Relaxed structures from a DFT study of the etch step *Re + *Br → ReBr(g) (the Re is an adatom, and takes Br from the terrace) on Re(0001) with 1.0 Br per nm² on its terrace

They can include metastable forms and reference structures, such as a clean host or a free molecule. Learned potentials proposed many of the starting structures, and made any amorphous part.

A slab (1 Br and 65 Re atoms), relaxed in r2SCAN+rVV10 with the first 32 atoms held:
66
Lattice="11.006 0 0 -5.503 9.5315 0 0 0 22.5" pbc="T T F"
Re 0 1.589 6
Re 2.752 1.589 6
Re 5.503 1.589 6
Re 8.255 1.589 6
Re -1.376 3.971 6
Re 1.376 3.971 6
Re 4.127 3.971 6
Re 6.879 3.971 6
Re -2.752 6.354 6
Re 0 6.354 6
Re 2.752 6.354 6
Re 5.503 6.354 6
Re -4.127 8.737 6
Re -1.376 8.737 6
Re 1.376 8.737 6
Re 4.127 8.737 6
Re 1.376 0.794 8.226
Re 4.127 0.794 8.226
Re 6.879 0.794 8.226
Re 9.63 0.794 8.226
Re 0 3.177 8.226
Re 2.752 3.177 8.226
Re 5.503 3.177 8.226
Re 8.255 3.177 8.226
Re -1.376 5.56 8.226
Re 1.376 5.56 8.226
Re 4.127 5.56 8.226
Re 6.879 5.56 8.226
Re -2.752 7.943 8.226
Re 0 7.943 8.226
Re 2.752 7.943 8.226
Re 5.503 7.943 8.226
Re 0.003 1.594 10.537
Re 2.745 1.581 10.545
Re 5.501 1.59 10.503
Re 8.25 1.594 10.515
Re -1.38 3.975 10.516
Re 1.384 3.962 10.526
Re 4.114 3.969 10.489
Re 6.877 3.97 10.518
Re -2.753 6.354 10.498
Re -0.002 6.372 10.484
Re 5.502 6.365 10.496
Re -4.127 8.736 10.511
Re -1.381 8.738 10.517
Re 1.363 8.735 10.501
Re 4.136 8.733 10.487
Re 2.751 6.359 10.593
Re 4.153 0.781 12.601
Re 6.866 0.812 12.594
Re 9.613 0.795 12.583
Re 2.75 3.172 12.632
Re 5.505 3.164 12.592
Re 8.259 3.171 12.606
Re -1.391 5.555 12.587
Re 6.895 5.56 12.595
Re -2.753 7.947 12.602
Re 0.002 7.939 12.597
Re 5.502 7.94 12.583
Re 1.373 0.788 12.659
Re -0.005 3.166 12.658
Re 4.178 5.522 12.712
Re 1.291 5.555 12.699
Re 2.757 8.015 12.71
Re 2.73 6.358 14.432
Br 1.339 2.33 14.804

A slab (1 Br and 65 Re atoms), relaxed in r2SCAN+rVV10 with the first 32 atoms held:
66
Lattice="11.006 0 0 -5.503 9.5315 0 0 0 22.5" pbc="T T F"
Re 0 1.589 6
Re 2.752 1.589 6
Re 5.503 1.589 6
Re 8.255 1.589 6
Re -1.376 3.971 6
Re 1.376 3.971 6
Re 4.127 3.971 6
Re 6.879 3.971 6
Re -2.752 6.354 6
Re 0 6.354 6
Re 2.752 6.354 6
Re 5.503 6.354 6
Re -4.127 8.737 6
Re -1.376 8.737 6
Re 1.376 8.737 6
Re 4.127 8.737 6
Re 1.376 0.794 8.226
Re 4.127 0.794 8.226
Re 6.879 0.794 8.226
Re 9.63 0.794 8.226
Re 0 3.177 8.226
Re 2.752 3.177 8.226
Re 5.503 3.177 8.226
Re 8.255 3.177 8.226
Re -1.376 5.56 8.226
Re 1.376 5.56 8.226
Re 4.127 5.56 8.226
Re 6.879 5.56 8.226
Re -2.752 7.943 8.226
Re 0 7.943 8.226
Re 2.752 7.943 8.226
Re 5.503 7.943 8.226
Re -0.002 1.586 10.509
Re 2.752 1.587 10.47
Re 5.503 1.586 10.514
Re 8.257 1.59 10.525
Re -1.38 3.975 10.509
Re 6.879 3.972 10.508
Re -2.748 6.355 10.517
Re -0.002 6.35 10.477
Re 5.502 6.359 10.473
Re -4.128 8.732 10.52
Re -1.375 8.737 10.512
Re 1.378 8.74 10.514
Re 1.378 3.973 10.554
Re 4.128 3.971 10.573
Re 2.75 6.362 10.564
Re 4.132 8.743 10.56
Re 1.388 0.795 12.589
Re 4.137 0.778 12.609
Re 6.859 0.81 12.596
Re 9.636 0.852 12.646
Re -0.014 3.177 12.59
Re 5.526 3.182 12.623
Re 8.255 3.181 12.593
Re -1.377 5.56 12.608
Re 6.885 5.559 12.592
Re -2.751 7.941 12.598
Re 0.005 7.947 12.593
Re 2.704 7.947 12.649
Re 5.53 7.924 12.649
Re 2.747 3.09 12.719
Re 1.338 5.6 12.723
Re 4.191 5.572 12.718
Re 2.771 4.721 14.463
Br 4.145 8.802 14.749

A slab (1 Br and 65 Re atoms), relaxed in r2SCAN+rVV10 with the first 32 atoms held:
66
Lattice="11.006 0 0 -5.503 9.5315 0 0 0 22.5" pbc="T T F"
Re 0 1.589 6
Re 2.752 1.589 6
Re 5.503 1.589 6
Re 8.255 1.589 6
Re -1.376 3.971 6
Re 1.376 3.971 6
Re 4.127 3.971 6
Re 6.879 3.971 6
Re -2.752 6.354 6
Re 0 6.354 6
Re 2.752 6.354 6
Re 5.503 6.354 6
Re -4.127 8.737 6
Re -1.376 8.737 6
Re 1.376 8.737 6
Re 4.127 8.737 6
Re 1.376 0.794 8.226
Re 4.127 0.794 8.226
Re 6.879 0.794 8.226
Re 9.63 0.794 8.226
Re 0 3.177 8.226
Re 2.752 3.177 8.226
Re 5.503 3.177 8.226
Re 8.255 3.177 8.226
Re -1.376 5.56 8.226
Re 1.376 5.56 8.226
Re 4.127 5.56 8.226
Re 6.879 5.56 8.226
Re -2.752 7.943 8.226
Re 0 7.943 8.226
Re 2.752 7.943 8.226
Re 5.503 7.943 8.226
Re 0.003 1.588 10.506
Re 5.499 1.588 10.506
Re 8.255 1.594 10.513
Re -1.377 3.971 10.523
Re 1.389 3.966 10.492
Re 4.114 3.966 10.493
Re 6.88 3.972 10.523
Re -2.752 6.354 10.507
Re 0 6.364 10.493
Re 5.503 6.364 10.493
Re -4.124 8.741 10.524
Re -1.379 8.74 10.523
Re 1.367 8.732 10.491
Re 4.136 8.732 10.49
Re 2.751 1.58 10.575
Re 2.752 6.359 10.599
Re 6.866 0.81 12.584
Re 9.642 0.81 12.584
Re -0.028 3.181 12.589
Re 2.751 3.23 12.625
Re 5.532 3.182 12.588
Re 8.255 3.165 12.616
Re -1.383 5.567 12.602
Re 6.885 5.567 12.603
Re -2.751 7.915 12.604
Re 0.005 7.937 12.586
Re 5.499 7.937 12.586
Re 1.321 0.766 12.661
Re 4.182 0.766 12.661
Re 1.324 5.523 12.716
Re 4.178 5.523 12.713
Re 2.752 8.026 12.711
Re 2.75 6.378 14.441
Br 2.753 1.578 14.717

A slab (64 Re atoms), relaxed in r2SCAN+rVV10 with the first 32 atoms held:
64
Lattice="11.006 0 0 -5.503 9.5315 0 0 0 22.5" pbc="T T F"
Re 0 1.589 6
Re 2.752 1.589 6
Re 5.503 1.589 6
Re 8.255 1.589 6
Re -1.376 3.971 6
Re 1.376 3.971 6
Re 4.127 3.971 6
Re 6.879 3.971 6
Re -2.752 6.354 6
Re 0 6.354 6
Re 2.752 6.354 6
Re 5.503 6.354 6
Re -4.127 8.737 6
Re -1.376 8.737 6
Re 1.376 8.737 6
Re 4.127 8.737 6
Re 1.376 0.794 8.226
Re 4.127 0.794 8.226
Re 6.879 0.794 8.226
Re 9.63 0.794 8.226
Re 0 3.177 8.226
Re 2.752 3.177 8.226
Re 5.503 3.177 8.226
Re 8.255 3.177 8.226
Re -1.376 5.56 8.226
Re 1.376 5.56 8.226
Re 4.127 5.56 8.226
Re 6.879 5.56 8.226
Re -2.752 7.943 8.226
Re 0 7.943 8.226
Re 2.752 7.943 8.226
Re 5.503 7.943 8.226
Re 0 1.589 10.519
Re 2.752 1.589 10.519
Re 5.503 1.589 10.519
Re 8.255 1.588 10.519
Re -1.376 3.972 10.519
Re 1.376 3.971 10.519
Re 4.127 3.971 10.519
Re 6.879 3.972 10.519
Re -2.751 6.354 10.519
Re 0 6.354 10.519
Re 2.751 6.354 10.519
Re 5.503 6.355 10.519
Re -4.127 8.737 10.519
Re -1.376 8.737 10.519
Re 1.376 8.737 10.519
Re 4.128 8.737 10.519
Re 1.376 0.794 12.609
Re 4.127 0.794 12.609
Re 6.879 0.794 12.609
Re 9.63 0.794 12.609
Re 0 3.177 12.61
Re 2.752 3.177 12.61
Re 5.503 3.177 12.61
Re 8.255 3.177 12.609
Re -1.375 5.56 12.61
Re 1.376 5.56 12.609
Re 4.128 5.56 12.609
Re 6.879 5.56 12.61
Re -2.751 7.943 12.609
Re 0 7.943 12.609
Re 2.752 7.943 12.609
Re 5.503 7.943 12.61

A molecule (1 Br and 1 Re atoms, net moment 6 μB), relaxed in r2SCAN+rVV10:
2
pbc="F F F"
Re -0.644 1.053 -0.18
Br 0.644 -1.053 0.18

A slab (1 Br and 65 Re atoms), relaxed in r2SCAN+rVV10 with the first 32 atoms held:
66
Lattice="11.006 0 0 -5.503 9.5315 0 0 0 22.5" pbc="T T F"
Re 0 1.589 6
Re 2.752 1.589 6
Re 5.503 1.589 6
Re 8.255 1.589 6
Re -1.376 3.971 6
Re 1.376 3.971 6
Re 4.127 3.971 6
Re 6.879 3.971 6
Re -2.752 6.354 6
Re 0 6.354 6
Re 2.752 6.354 6
Re 5.503 6.354 6
Re -4.127 8.737 6
Re -1.376 8.737 6
Re 1.376 8.737 6
Re 4.127 8.737 6
Re 1.376 0.794 8.226
Re 4.127 0.794 8.226
Re 6.879 0.794 8.226
Re 9.63 0.794 8.226
Re 0 3.177 8.226
Re 2.752 3.177 8.226
Re 5.503 3.177 8.226
Re 8.255 3.177 8.226
Re -1.376 5.56 8.226
Re 1.376 5.56 8.226
Re 4.127 5.56 8.226
Re 6.879 5.56 8.226
Re -2.752 7.943 8.226
Re 0 7.943 8.226
Re 2.752 7.943 8.226
Re 5.503 7.943 8.226
Re 2.767 1.56 10.419
Re 5.536 6.355 10.419
Re -0.004 1.59 10.522
Re 5.495 1.591 10.518
Re 8.25 1.591 10.523
Re -1.383 3.973 10.511
Re 1.371 4 10.525
Re 6.873 3.977 10.518
Re 0.014 6.346 10.55
Re 2.725 6.344 10.525
Re -2.738 6.351 10.52
Re -4.118 8.732 10.511
Re -1.367 8.727 10.52
Re 1.371 8.742 10.511
Re 4.125 8.74 10.522
Re 4.145 3.961 10.574
Re 1.353 0.759 12.599
Re 4.135 0.795 12.595
Re 6.862 0.805 12.606
Re 9.615 0.803 12.623
Re 2.655 3.033 12.619
Re -0.044 3.176 12.59
Re 8.237 3.186 12.606
Re -1.372 5.555 12.615
Re 6.882 5.553 12.595
Re 4.204 5.715 12.62
Re -2.725 7.928 12.617
Re 0.006 7.943 12.615
Re 2.73 7.981 12.59
Re 5.522 7.98 12.599
Re 5.479 3.191 12.739
Re 1.385 5.555 12.785
Re 3.586 4.283 14.362
Br 1.644 5.404 15.559

A slab (1 Br and 65 Re atoms), relaxed in r2SCAN+rVV10 with the first 32 atoms held:
66
Lattice="11.006 0 0 -5.503 9.5315 0 0 0 22.5" pbc="T T F"
Re 0 1.589 6
Re 2.752 1.589 6
Re 5.503 1.589 6
Re 8.255 1.589 6
Re -1.376 3.971 6
Re 1.376 3.971 6
Re 4.127 3.971 6
Re 6.879 3.971 6
Re -2.752 6.354 6
Re 0 6.354 6
Re 2.752 6.354 6
Re 5.503 6.354 6
Re -4.127 8.737 6
Re -1.376 8.737 6
Re 1.376 8.737 6
Re 4.127 8.737 6
Re 1.376 0.794 8.226
Re 4.127 0.794 8.226
Re 6.879 0.794 8.226
Re 9.63 0.794 8.226
Re 0 3.177 8.226
Re 2.752 3.177 8.226
Re 5.503 3.177 8.226
Re 8.255 3.177 8.226
Re -1.376 5.56 8.226
Re 1.376 5.56 8.226
Re 4.127 5.56 8.226
Re 6.879 5.56 8.226
Re -2.752 7.943 8.226
Re 0 7.943 8.226
Re 2.752 7.943 8.226
Re 5.503 7.943 8.226
Re 0.01 1.579 10.491
Re 2.741 1.58 10.491
Re 5.503 1.588 10.526
Re 8.254 1.588 10.526
Re -1.379 3.985 10.491
Re 4.13 3.985 10.491
Re 6.879 3.975 10.505
Re -0.013 6.35 10.491
Re 2.764 6.35 10.491
Re -2.756 6.357 10.524
Re 5.508 6.357 10.524
Re -4.127 8.731 10.524
Re -1.378 8.736 10.505
Re 1.376 8.737 10.526
Re 4.13 8.736 10.505
Re 1.376 3.971 10.606
Re 1.376 0.812 12.594
Re 4.136 0.776 12.599
Re 6.879 0.794 12.616
Re 9.621 0.776 12.599
Re 5.523 3.179 12.599
Re 8.234 3.179 12.599
Re -1.36 5.551 12.594
Re 4.112 5.551 12.594
Re 6.879 5.565 12.615
Re -2.756 7.941 12.615
Re 5.507 7.94 12.615
Re -0.011 7.959 12.599
Re 2.763 7.959 12.599
Re -0.065 3.139 12.717
Re 2.817 3.14 12.716
Re 1.376 5.635 12.716
Re 1.376 3.972 14.483
Br 1.382 3.979 16.883

A slab (1 Br and 65 Re atoms), relaxed in r2SCAN+rVV10 with the first 32 atoms held:
66
Lattice="11.006 0 0 -5.503 9.5315 0 0 0 22.5" pbc="T T F"
Re 0 1.589 6
Re 2.752 1.589 6
Re 5.503 1.589 6
Re 8.255 1.589 6
Re -1.376 3.971 6
Re 1.376 3.971 6
Re 4.127 3.971 6
Re 6.879 3.971 6
Re -2.752 6.354 6
Re 0 6.354 6
Re 2.752 6.354 6
Re 5.503 6.354 6
Re -4.127 8.737 6
Re -1.376 8.737 6
Re 1.376 8.737 6
Re 4.127 8.737 6
Re 1.376 0.794 8.226
Re 4.127 0.794 8.226
Re 6.879 0.794 8.226
Re 9.63 0.794 8.226
Re 0 3.177 8.226
Re 2.752 3.177 8.226
Re 5.503 3.177 8.226
Re 8.255 3.177 8.226
Re -1.376 5.56 8.226
Re 1.376 5.56 8.226
Re 4.127 5.56 8.226
Re 6.879 5.56 8.226
Re -2.752 7.943 8.226
Re 0 7.943 8.226
Re 2.752 7.943 8.226
Re 5.503 7.943 8.226
Re -0.003 1.586 10.506
Re 2.752 1.586 10.526
Re 5.506 1.586 10.506
Re 8.255 1.593 10.518
Re -1.376 3.971 10.523
Re 1.391 3.959 10.514
Re 4.112 3.959 10.513
Re 6.878 3.971 10.523
Re -2.752 6.359 10.508
Re -0.003 6.369 10.472
Re 5.506 6.369 10.472
Re -4.124 8.742 10.517
Re -1.379 8.742 10.517
Re 1.375 8.729 10.511
Re 4.128 8.728 10.511
Re 2.752 6.36 10.577
Re 1.385 0.808 12.615
Re 4.118 0.808 12.615
Re 6.862 0.797 12.588
Re 9.648 0.797 12.588
Re -0.006 3.157 12.597
Re 5.509 3.157 12.598
Re 8.255 3.163 12.613
Re -1.406 5.554 12.602
Re 6.909 5.554 12.602
Re -0.018 7.936 12.579
Re 5.521 7.936 12.579
Re -2.751 7.954 12.613
Re 2.752 3.207 12.662
Re 1.271 5.526 12.698
Re 4.232 5.526 12.697
Re 2.752 7.988 12.741
Re 2.752 6.091 14.455
Br 2.749 8.288 15.633
